Crystal record: Fr2CsK3Br6 (C2/m)

Fr2CsK3Br6 was modelled from FrKBr2 (R-3m; itself a constructed crystal) by replacing 33.3% of the Fr by Cs in an ordered pattern.

Method
The geometry is from r2SCAN (our DFT code, 500 eV cutoff) under symmetry constraints. Single-point runs followed with the hybrid HSE06 (our DFT code). Values from PBEsol (our DFT code) follow a separate relaxation.

Computing times, on virtual CPUs of a shared AMD EPYC server
Method | k-points | One run
r2SCAN (our DFT code) | 4×4×3 | 1.8 min on 1 CPU
PBEsol (our DFT code) | 4×4×3 | 84 s on 1 CPU
r2SCAN+rVV10 (our DFT code) | 4×4×3 | 33 s on 2 CPUs
HSE06 (our DFT code) | 2×2×2 | 49 s on 2 CPUs
DD-RSH-CAM+SOC (our DFT code) | 2×2×2 | 5.9 min on 6 CPUs
One run is the wall time to compute the 12-atom cell from scratch, at fixed geometry with those k-points, plus any analysis of its bands, orbitals and charges, which differs between methods. One run of DD-RSH-CAM+SOC (our DFT code) leaves out the run for its permittivity.

The formation energy's elemental references include the Br2 molecule.

Structure
{"space_group": "C2/m (No. 12)", "abc_angstrom": [8.514, 14.744, 8.701], "angles": [90, 109.04, 90], "sites": [["K", "2d", 0, 0.5, 0.5], ["K", "4h", 0, 0.1671, 0.5], ["Br", "4i", 0.2359, 0, 0.7194], ["Br", "8j", 0.2587, 0.1647, 0.2816], ["Cs", "2a", 0, 0, 0], ["Fr", "4g", 0, 0.3333, 0]]}

Properties
Property | Method and value
Band gap (eV) | r2SCAN gives 4.66, HSE06 gives 5.20, PBEsol gives 4.04
Formation energy (eV/atom) | r2SCAN gives −2.057, PBEsol gives −1.836
Volume per atom (Å³) | r2SCAN gives 43.02, PBEsol gives 41.37
Mean static permittivity | r2SCAN gives 5.3, PBEsol gives 5.8
Bulk modulus (GPa) | PBEsol gives 13
Harmonic-mean electron mass (m_e) | r2SCAN gives 0.374, PBEsol gives 0.349

In r2SCAN the gap is direct in this ordered cell; the valence edge is mainly Br p. The hybrid DD-RSH-CAM+SOC in our DFT code disagrees on the band gap, giving 7.07 eV. MN12-L in the program VASP has no result, as it failed a test of convergence.

Stability
At 0 K, r2SCAN finds no imaginary vibration at the zone centre.